Relaxed surfaces of IrLiNi12O14 (R-3)

Miller indices refer to the conventional cell with roughly a = 7.8 Å, c = 14.5 Å. A slab's termination, or an adsorbate's site, needn't be the most stable one. Unless it was free, the lattice is the bulk crystal's, which may come from another functional.

A (3-1-24) slab with CO added as an adsorbate (1 C, 4 Ir, 4 Li, 48 Ni and 57 O atoms), relaxed in r2SCAN+U with the first 28 atoms held:
114
Lattice="6.6326 0 0 -2.6618 18.5778 0 0 0 20.7202" pbc="T T F"
O 5.309 2.649 5.923
Ir 1.978 5.954 5.895
O 0.017 0.008 5.99
Ni 4.652 0.668 6.027
O 2.629 1.339 5.984
Ni 0.626 1.938 6.031
Ni 3.358 3.241 6.034
O 1.322 3.987 5.976
Ni 5.952 4.548 6.033
O 3.97 5.325 5.991
O -0.008 6.602 5.968
Ni 4.653 7.322 6.016
O 2.656 7.942 5.998
Ni 0.644 8.66 5.999
O 5.285 9.273 5.974
Ni 3.303 9.964 5.957
O 1.331 10.594 5.97
Ni -0.64 11.287 5.975
O 3.954 11.914 5.973
Ni 1.939 12.69 5.963
O -0.043 13.196 5.988
Ni -1.949 14.007 5.973
O 2.732 14.563 5.993
Li 0.67 15.323 6.019
O -1.411 15.982 5.985
Ni 3.272 16.581 5.997
O 1.336 17.338 5.982
Ni -0.655 17.884 5.969
O 1.999 5.97 7.917
Ni 6.589 0.017 8.035
Ni 2.666 1.342 8.036
Li 5.305 2.604 8.049
O 0.657 8.599 8.006
O 3.311 9.953 8.016
O -0.696 11.262 8.046
Ir 3.967 11.935 8.044
O 1.991 12.563 8.023
Ni 0.002 13.319 8.032
Ni 2.614 14.627 8.034
Ni -1.331 15.933 8.007
Ni 1.319 17.237 8.018
O 4.609 0.635 8.096
O 0.702 1.971 8.08
O 3.261 3.363 8.071
Ni 1.286 3.935 8.051
O -0.654 4.694 8.059
Ni 4.01 5.268 8.055
Ni -0.021 6.646 8.069
O 4.611 7.275 8.056
Ni 2.625 7.966 8.083
Ni -1.307 9.257 8.071
Ni 1.304 10.58 8.058
O 4.638 13.895 8.068
O 0.634 15.274 8.115
O 3.309 16.599 8.089
O -0.695 17.92 8.072
Ni 4.644 0.693 10.149
Ni 0.624 2.015 10.134
Ni 3.329 3.324 10.119
Ni 5.959 4.631 10.125
O -0.006 6.578 10.143
Ni 4.658 7.32 10.145
O 2.681 7.911 10.135
Li 0.641 8.665 10.143
O 5.248 9.292 10.135
O 1.341 10.635 10.116
O 3.984 11.93 10.142
O -0.021 13.251 10.123
O 2.654 14.576 10.097
O -1.349 15.958 10.145
O 0.013 0.011 10.17
O 2.639 1.326 10.204
O 5.294 2.668 10.198
O 1.333 4.002 10.155
Ni 1.963 5.999 10.169
Ni 3.286 9.93 10.171
Ni -0.64 11.254 10.174
Ni 1.969 12.613 10.192
Ni 4.62 13.918 10.203
Ni 0.674 15.223 10.177
Ni 3.286 16.531 10.178
O 1.297 17.288 10.191
Ir -0.678 17.918 10.169
O 3.948 5.309 10.291
O 4.616 0.68 12.244
O 0.667 2.003 12.24
Ni 5.31 2.6 12.198
O 3.299 3.347 12.205
Ni 1.29 3.942 12.186
O 5.94 4.677 12.211
O 1.989 5.934 12.212
Ni -0.002 6.73 12.157
O 4.617 7.269 12.207
Ni 2.585 8.042 12.16
Ni -1.308 9.34 12.182
O 3.322 9.932 12.226
Ni 1.298 10.607 12.183
O -0.698 11.265 12.221
Ni 3.943 11.969 12.241
O 1.953 12.512 12.229
Ni 0.017 13.271 12.214
O -1.933 13.868 12.226
Li 2.619 14.529 12.195
O 0.555 15.287 12.218
Ni -1.396 15.842 12.239
O 3.33 16.653 12.224
Ni 1.348 17.157 12.25
O -0.667 17.937 12.239
Ni 3.927 18.559 12.237
Ni 2.645 1.302 12.259
O 0.637 8.619 12.289
Ir 3.967 5.315 12.444
C 3.973 5.319 14.245
O 3.978 5.316 15.398

A (3-1-24) slab with H2O added as an adsorbate (2 H, 4 Ir, 4 Li, 48 Ni and 57 O atoms), relaxed in r2SCAN+U with the first 28 atoms held:
115
Lattice="6.6326 0 0 -2.6618 18.5778 0 0 0 20.7202" pbc="T T F"
O 5.309 2.649 5.923
Ir 1.978 5.954 5.895
O 0.017 0.008 5.99
Ni 4.652 0.668 6.027
O 2.629 1.339 5.984
Ni 0.626 1.938 6.031
Ni 3.358 3.241 6.034
O 1.322 3.987 5.976
Ni 5.952 4.548 6.033
O 3.97 5.325 5.991
O -0.008 6.602 5.968
Ni 4.653 7.322 6.016
O 2.656 7.942 5.998
Ni 0.644 8.66 5.999
O 5.285 9.273 5.974
Ni 3.303 9.964 5.957
O 1.331 10.594 5.97
Ni -0.64 11.287 5.975
O 3.954 11.914 5.973
Ni 1.939 12.69 5.963
O -0.043 13.196 5.988
Ni -1.949 14.007 5.973
O 2.732 14.563 5.993
Li 0.67 15.323 6.019
O -1.411 15.982 5.985
Ni 3.272 16.581 5.997
O 1.336 17.338 5.982
Ni -0.655 17.884 5.969
O 2.002 5.967 7.916
Ni 6.589 0.018 8.035
Ni 2.665 1.342 8.036
Ni 4.008 5.264 8.03
O 0.657 8.597 8.007
O 3.311 9.952 8.015
O -0.695 11.263 8.045
Ir 3.967 11.935 8.049
O 1.991 12.565 8.028
Ni 0.001 13.318 8.034
Ni 2.614 14.626 8.035
Ni -1.332 15.931 8.007
Ni 1.319 17.238 8.017
O 4.609 0.637 8.095
O 0.701 1.973 8.081
Li 5.306 2.605 8.052
O 3.264 3.367 8.07
Ni 1.286 3.935 8.053
O -0.66 4.694 8.061
Ni -0.024 6.646 8.072
O 4.608 7.266 8.057
Ni 2.625 7.965 8.086
Ni -1.307 9.258 8.071
Ni 1.305 10.581 8.06
O 4.637 13.895 8.071
O 0.635 15.274 8.115
O 3.308 16.599 8.088
O -0.695 17.92 8.069
Ni 0.623 2.017 10.139
Ni 3.324 3.308 10.124
Ni -0.66 4.626 10.137
O -0.024 6.575 10.146
O 2.685 7.9 10.136
O 5.25 9.297 10.128
O 1.342 10.644 10.116
O 3.978 11.936 10.15
O -0.021 13.255 10.124
O 2.653 14.579 10.102
O -1.35 15.959 10.142
O 0.012 0.011 10.165
Ni 4.645 0.697 10.151
O 2.638 1.324 10.195
O 5.292 2.676 10.203
O 1.341 4.004 10.152
Ni 1.941 6.007 10.178
Ni 4.663 7.337 10.156
Li 0.641 8.665 10.155
Ni 3.285 9.934 10.175
Ni -0.643 11.255 10.177
Ni 1.972 12.613 10.207
Ni 4.616 13.916 10.213
Ni 0.671 15.227 10.175
Ni 3.287 16.538 10.174
O 1.297 17.291 10.186
Ir -0.679 17.919 10.166
O 3.947 5.303 10.293
Li 2.616 14.599 12.139
O 4.617 0.681 12.241
O 0.663 2 12.237
Ni 5.305 2.616 12.212
O 3.292 3.33 12.213
Ni 1.295 3.952 12.194
O 5.956 4.668 12.242
O 1.978 5.942 12.218
Ni -0.003 6.72 12.177
O 4.628 7.28 12.233
Ni 2.59 8.024 12.174
Ni -1.315 9.328 12.18
O 3.309 9.914 12.212
Ni 1.292 10.586 12.18
O -0.681 11.251 12.214
Ni 0.002 13.274 12.207
O -1.932 13.898 12.24
O 0.565 15.299 12.22
Ni -1.387 15.86 12.234
O 3.33 16.659 12.222
Ni 1.347 17.175 12.246
O -0.668 17.942 12.237
Ni 3.927 18.57 12.235
Ni 2.645 1.314 12.254
Ir 3.97 5.318 12.315
O 0.637 8.615 12.283
Ni 3.971 11.941 12.317
O 1.909 12.521 12.265
H 2.678 12.49 14.003
O 3.564 12.258 14.364
H 4.022 13.104 14.456

A (3-1-24) slab with H2O added as an adsorbate (2 H, 4 Ir, 4 Li, 48 Ni and 57 O atoms), relaxed in r2SCAN+U with the first 28 atoms held:
115
Lattice="6.6326 0 0 -2.6618 18.5778 0 0 0 20.7202" pbc="T T F"
O 5.309 2.649 5.923
Ir 1.978 5.954 5.895
O 0.017 0.008 5.99
Ni 4.652 0.668 6.027
O 2.629 1.339 5.984
Ni 0.626 1.938 6.031
Ni 3.358 3.241 6.034
O 1.322 3.987 5.976
Ni 5.952 4.548 6.033
O 3.97 5.325 5.991
O -0.008 6.602 5.968
Ni 4.653 7.322 6.016
O 2.656 7.942 5.998
Ni 0.644 8.66 5.999
O 5.285 9.273 5.974
Ni 3.303 9.964 5.957
O 1.331 10.594 5.97
Ni -0.64 11.287 5.975
O 3.954 11.914 5.973
Ni 1.939 12.69 5.963
O -0.043 13.196 5.988
Ni -1.949 14.007 5.973
O 2.732 14.563 5.993
Li 0.67 15.323 6.019
O -1.411 15.982 5.985
Ni 3.272 16.581 5.997
O 1.336 17.338 5.982
Ni -0.655 17.884 5.969
O 2.003 5.969 7.917
Ni 6.59 0.017 8.036
Ni 2.665 1.34 8.036
Ni 4.008 5.263 8.03
O 0.657 8.597 8.007
O 3.312 9.951 8.015
O -0.695 11.263 8.045
Ir 3.967 11.936 8.044
O 1.99 12.563 8.024
Ni 0.001 13.322 8.033
Ni 2.615 14.629 8.036
Ni -1.331 15.933 8.012
Ni 1.319 17.237 8.019
O 4.609 0.637 8.096
O 0.701 1.975 8.08
Li 5.307 2.602 8.053
O 3.264 3.369 8.07
Ni 1.286 3.935 8.053
O -0.659 4.696 8.061
Ni -0.024 6.646 8.072
O 4.608 7.267 8.057
Ni 2.625 7.965 8.085
Ni -1.307 9.258 8.07
Ni 1.304 10.579 8.057
O 4.638 13.894 8.073
O 0.634 15.273 8.122
O 3.308 16.598 8.09
O -0.696 17.918 8.066
Ni 4.646 0.696 10.15
Ni 0.624 2.017 10.138
Ni 3.325 3.309 10.123
Ni -0.658 4.628 10.137
O -0.023 6.58 10.147
O 2.686 7.906 10.139
O 5.249 9.299 10.128
O 1.341 10.635 10.113
O 3.985 11.933 10.142
O -0.021 13.254 10.127
O 2.654 14.575 10.101
O 0.012 0.018 10.165
O 2.639 1.326 10.192
O 5.293 2.68 10.202
O 1.342 4.009 10.152
Ni 1.943 6.009 10.178
Ni 4.664 7.337 10.156
Li 0.644 8.665 10.153
Ni 3.285 9.931 10.172
Ni -0.639 11.253 10.172
Ni 1.97 12.612 10.19
Ni 4.621 13.926 10.218
Ni 0.671 15.228 10.188
O -1.347 15.954 10.157
Ni 3.291 16.535 10.18
O 1.293 17.285 10.187
Ir -0.679 17.918 10.167
O 3.948 5.308 10.293
O 4.618 0.688 12.237
O 0.665 2.006 12.237
Ni 5.307 2.617 12.211
O 3.295 3.337 12.212
Ni 1.297 3.952 12.194
O 5.959 4.676 12.242
O 1.98 5.95 12.219
Ni -0.001 6.721 12.177
O 4.629 7.287 12.234
Ni 2.592 8.027 12.176
Ni -1.308 9.326 12.177
O 3.322 9.93 12.225
Ni 1.299 10.594 12.18
O -0.697 11.256 12.22
Ni 3.941 11.955 12.237
O 1.949 12.502 12.23
Ni 0.02 13.249 12.199
Li 2.601 14.55 12.164
O 3.314 16.672 12.212
Ni 1.356 17.185 12.243
O -0.66 17.947 12.23
Ni 3.93 18.571 12.237
Ni 2.646 1.315 12.253
Ir 3.972 5.32 12.315
O 0.642 8.62 12.289
O -1.932 13.847 12.253
O 0.596 15.276 12.253
Ni -1.399 15.875 12.311
H -0.194 15.367 14.156
H -1.566 14.748 14.426
O -1.106 15.598 14.414

A (3-1-24) slab with H2O added as an adsorbate (2 H, 4 Ir, 4 Li, 48 Ni and 57 O atoms), relaxed in r2SCAN+U with the first 28 atoms held:
115
Lattice="6.6326 0 0 -2.6618 18.5778 0 0 0 20.7202" pbc="T T F"
O 5.309 2.649 5.923
Ir 1.978 5.954 5.895
O 0.017 0.008 5.99
Ni 4.652 0.668 6.027
O 2.629 1.339 5.984
Ni 0.626 1.938 6.031
Ni 3.358 3.241 6.034
O 1.322 3.987 5.976
Ni 5.952 4.548 6.033
O 3.97 5.325 5.991
O -0.008 6.602 5.968
Ni 4.653 7.322 6.016
O 2.656 7.942 5.998
Ni 0.644 8.66 5.999
O 5.285 9.273 5.974
Ni 3.303 9.964 5.957
O 1.331 10.594 5.97
Ni -0.64 11.287 5.975
O 3.954 11.914 5.973
Ni 1.939 12.69 5.963
O -0.043 13.196 5.988
Ni -1.949 14.007 5.973
O 2.732 14.563 5.993
Li 0.67 15.323 6.019
O -1.411 15.982 5.985
Ni 3.272 16.581 5.997
O 1.336 17.338 5.982
Ni -0.655 17.884 5.969
O 1.993 5.983 7.915
Ni 6.591 0.02 8.036
Ni 2.667 1.342 8.035
Ni 4.01 5.259 8.044
O 4.613 7.288 8.048
O 0.656 8.598 8.014
O 3.311 9.948 8.023
Ir 3.965 11.934 8.045
O 1.989 12.561 8.024
Ni 0.001 13.321 8.033
Ni 2.614 14.63 8.034
Ni -1.331 15.935 8.007
Ni 1.321 17.24 8.019
O 4.611 0.635 8.096
O 0.702 1.972 8.08
Li 5.31 2.604 8.051
O 3.258 3.353 8.057
Ni 1.286 3.935 8.052
O -0.647 4.7 8.059
Ni -0.02 6.644 8.07
Ni 2.622 7.966 8.087
Ni -1.309 9.257 8.076
Ni 1.303 10.579 8.061
O -0.698 11.255 8.052
O 4.637 13.892 8.067
O 0.634 15.274 8.115
O 3.309 16.599 8.089
O -0.694 17.918 8.07
Ni 0.632 2.024 10.139
Ni 3.334 3.327 10.101
Ni 5.964 4.631 10.14
Ni 4.644 7.276 10.092
O 1.333 10.632 10.121
O 3.982 11.923 10.145
O -0.023 13.251 10.122
O 2.654 14.579 10.097
O -1.349 15.96 10.144
O 0.017 0.015 10.169
Ni 4.651 0.705 10.151
O 2.644 1.325 10.199
O 5.307 2.676 10.198
O 1.332 4.014 10.153
O 3.939 5.309 10.169
Ni 1.955 5.998 10.172
O -0.048 6.598 10.178
O 2.714 7.898 10.171
Li 0.604 8.658 10.164
O 5.231 9.253 10.166
Ni 3.28 9.924 10.184
Ni -0.645 11.253 10.175
Ni 1.965 12.616 10.191
Ni 4.618 13.924 10.202
Ni 0.674 15.231 10.177
Ni 3.288 16.541 10.179
O 1.301 17.293 10.191
Ir -0.675 17.923 10.168
Ni 6.597 0.004 12.238
O 4.623 0.701 12.241
O 0.685 2.013 12.239
Ni 5.32 2.638 12.205
O 3.328 3.394 12.158
Ni 1.326 3.966 12.199
O 1.986 5.984 12.206
Ni 0.051 6.687 12.207
Ni 2.528 8.051 12.198
Ni -1.312 9.373 12.207
O 3.305 9.937 12.24
Ni 1.292 10.623 12.186
O -0.704 11.281 12.218
Ni 3.934 11.988 12.242
O 1.949 12.523 12.228
Ni 0.015 13.289 12.212
O -1.935 13.88 12.225
Li 2.616 14.556 12.193
O 0.557 15.299 12.217
Ni -1.394 15.859 12.238
O 3.334 16.669 12.225
Ni 1.352 17.178 12.25
O -0.659 17.95 12.238
Ni 2.658 1.327 12.25
O -0.652 4.689 12.257
Ir 3.987 5.349 12.339
O 0.616 8.627 12.297
O 4.644 7.368 12.676
H 4.574 7.159 13.649
O 4.023 5.564 14.32
H 4.76 5.051 14.672

A (3-1-24) slab with H2O added as an adsorbate (2 H, 4 Ir, 4 Li, 48 Ni and 57 O atoms), relaxed in r2SCAN+U with the first 28 atoms held:
115
Lattice="6.6326 0 0 -2.6618 18.5778 0 0 0 20.7202" pbc="T T F"
O 5.309 2.649 5.923
Ir 1.978 5.954 5.895
O 0.017 0.008 5.99
Ni 4.652 0.668 6.027
O 2.629 1.339 5.984
Ni 0.626 1.938 6.031
Ni 3.358 3.241 6.034
O 1.322 3.987 5.976
Ni 5.952 4.548 6.033
O 3.97 5.325 5.991
O -0.008 6.602 5.968
Ni 4.653 7.322 6.016
O 2.656 7.942 5.998
Ni 0.644 8.66 5.999
O 5.285 9.273 5.974
Ni 3.303 9.964 5.957
O 1.331 10.594 5.97
Ni -0.64 11.287 5.975
O 3.954 11.914 5.973
Ni 1.939 12.69 5.963
O -0.043 13.196 5.988
Ni -1.949 14.007 5.973
O 2.732 14.563 5.993
Li 0.67 15.323 6.019
O -1.411 15.982 5.985
Ni 3.272 16.581 5.997
O 1.336 17.338 5.982
Ni -0.655 17.884 5.969
O 1.998 5.972 7.916
Ni 6.59 0.018 8.035
Ni 2.666 1.342 8.035
Ni 4.009 5.266 8.044
O 0.657 8.598 8.008
O 3.311 9.952 8.016
O -0.695 11.263 8.046
Ir 3.967 11.936 8.044
O 1.991 12.563 8.023
Ni 0.003 13.32 8.032
Ni 2.615 14.628 8.034
Ni -1.331 15.933 8.007
Ni 1.32 17.238 8.018
O 4.61 0.636 8.096
O 0.701 1.971 8.08
Li 5.306 2.606 8.05
O 3.261 3.362 8.067
Ni 1.285 3.935 8.052
O -0.657 4.694 8.064
Ni -0.025 6.645 8.071
O 4.61 7.274 8.06
Ni 2.626 7.965 8.084
Ni -1.307 9.257 8.071
Ni 1.305 10.58 8.057
O 4.639 13.895 8.068
O 0.635 15.274 8.115
O 3.309 16.598 8.089
O -0.694 17.918 8.07
Ni 0.626 2.016 10.138
Ni 3.324 3.312 10.117
Ni 5.963 4.628 10.139
O -0.03 6.575 10.15
O 2.689 7.912 10.139
Li 0.643 8.672 10.143
O 5.25 9.296 10.132
O 1.342 10.638 10.115
O 3.985 11.931 10.142
O -0.019 13.253 10.123
O 2.655 14.577 10.097
O -1.349 15.955 10.145
O 0.014 0.01 10.167
Ni 4.647 0.695 10.15
O 2.641 1.319 10.195
O 5.299 2.678 10.203
O 1.328 4.003 10.152
Ni 1.947 6.004 10.166
Ni 4.659 7.329 10.159
Ni 3.286 9.933 10.173
Ni -0.638 11.257 10.174
Ni 1.97 12.615 10.192
Ni 4.621 13.92 10.204
Ni 0.675 15.225 10.177
Ni 3.288 16.533 10.178
O 1.299 17.288 10.189
Ir -0.677 17.916 10.167
O 3.926 5.299 10.256
O 4.622 0.678 12.241
O 0.669 2.002 12.241
Ni 5.308 2.608 12.205
O 3.303 3.328 12.199
Ni 1.315 3.955 12.187
O 1.983 5.961 12.205
Ni 0.019 6.733 12.162
Ni 2.59 8.036 12.165
Ni -1.306 9.341 12.175
O 3.322 9.937 12.23
Ni 1.301 10.611 12.182
O -0.697 11.268 12.223
Ni 3.945 11.972 12.24
O 1.955 12.515 12.23
Ni 0.019 13.274 12.213
O -1.931 13.871 12.228
Li 2.62 14.537 12.19
O 0.558 15.29 12.22
Ni -1.393 15.846 12.238
O 3.334 16.656 12.225
Ni 1.351 17.164 12.248
O -0.663 17.939 12.239
Ni 3.933 18.565 12.235
Ni 2.651 1.313 12.25
O -0.658 4.673 12.299
Ir 3.985 5.325 12.314
O 4.642 7.299 12.28
O 0.645 8.63 12.296
O 4.262 5.473 14.415
H 5.138 5.057 14.484
H 4.438 6.427 14.48

A (3-1-24) slab (4 Ir, 4 Li, 48 Ni and 56 O atoms), relaxed in r2SCAN+U with the first 28 atoms held:
112
Lattice="6.6326 0 0 -2.6618 18.5778 0 0 0 20.7202" pbc="T T F"
O 5.309 2.649 5.923
Ir 1.978 5.954 5.895
O 0.017 0.008 5.99
Ni 4.652 0.668 6.027
O 2.629 1.339 5.984
Ni 0.626 1.938 6.031
Ni 3.358 3.241 6.034
O 1.322 3.987 5.976
Ni 5.952 4.548 6.033
O 3.97 5.325 5.991
O -0.008 6.602 5.968
Ni 4.653 7.322 6.016
O 2.656 7.942 5.998
Ni 0.644 8.66 5.999
O 5.285 9.273 5.974
Ni 3.303 9.964 5.957
O 1.331 10.594 5.97
Ni -0.64 11.287 5.975
O 3.954 11.914 5.973
Ni 1.939 12.69 5.963
O -0.043 13.196 5.988
Ni -1.949 14.007 5.973
O 2.732 14.563 5.993
Li 0.67 15.323 6.019
O -1.411 15.982 5.985
Ni 3.272 16.581 5.997
O 1.336 17.338 5.982
Ni -0.655 17.884 5.969
O 2.002 5.968 7.916
Ni 6.589 0.017 8.036
Ni 2.666 1.341 8.036
Ni 4.008 5.263 8.031
O 0.657 8.596 8.007
O 3.311 9.951 8.015
O -0.696 11.262 8.045
Ir 3.967 11.935 8.044
O 1.991 12.563 8.022
Ni 0.002 13.32 8.033
Ni 2.614 14.628 8.034
Ni -1.331 15.933 8.007
Ni 1.32 17.238 8.019
O 4.609 0.637 8.097
O 0.702 1.974 8.081
Li 5.307 2.603 8.053
O 3.264 3.368 8.07
Ni 1.286 3.935 8.053
O -0.659 4.695 8.062
Ni -0.024 6.646 8.073
O 4.608 7.267 8.058
Ni 2.625 7.965 8.087
Ni -1.307 9.258 8.072
Ni 1.304 10.58 8.059
O 4.638 13.894 8.067
O 0.634 15.275 8.115
O 3.309 16.599 8.089
O -0.695 17.92 8.07
Ni 0.624 2.016 10.14
Ni 3.325 3.308 10.125
Ni -0.659 4.627 10.138
O -0.024 6.579 10.149
O 2.686 7.905 10.141
O 5.248 9.3 10.13
O 1.341 10.637 10.115
O 3.983 11.931 10.142
O -0.021 13.253 10.123
O 2.654 14.577 10.097
O -1.35 15.958 10.145
O 0.013 0.012 10.167
Ni 4.646 0.694 10.153
O 2.638 1.323 10.196
O 5.293 2.677 10.204
O 1.342 4.007 10.153
Ni 1.942 6.01 10.182
Ni 4.664 7.339 10.158
Li 0.643 8.671 10.156
Ni 3.284 9.933 10.175
Ni -0.639 11.257 10.176
Ni 1.968 12.614 10.193
Ni 4.619 13.919 10.205
Ni 0.674 15.224 10.178
Ni 3.286 16.532 10.179
O 1.297 17.289 10.189
Ir -0.678 17.916 10.168
O 3.947 5.306 10.293
O 4.619 0.68 12.242
O 0.665 2.001 12.238
Ni 5.306 2.614 12.212
O 3.294 3.332 12.213
Ni 1.297 3.952 12.195
O 5.957 4.673 12.242
O 1.978 5.948 12.22
Ni -0.002 6.726 12.178
O 4.627 7.286 12.235
Ni 2.591 8.033 12.177
Ni -1.309 9.335 12.18
O 3.321 9.934 12.227
Ni 1.298 10.605 12.185
O -0.699 11.265 12.222
Ni 3.943 11.968 12.243
O 1.952 12.513 12.23
Ni 0.016 13.271 12.215
O -1.933 13.869 12.228
Li 2.615 14.53 12.194
O 0.556 15.289 12.219
Ni -1.396 15.844 12.239
O 3.331 16.656 12.224
Ni 1.349 17.163 12.249
O -0.666 17.939 12.238
Ni 3.929 18.565 12.236
Ni 2.647 1.31 12.255
Ir 3.971 5.32 12.315
O 0.641 8.624 12.29
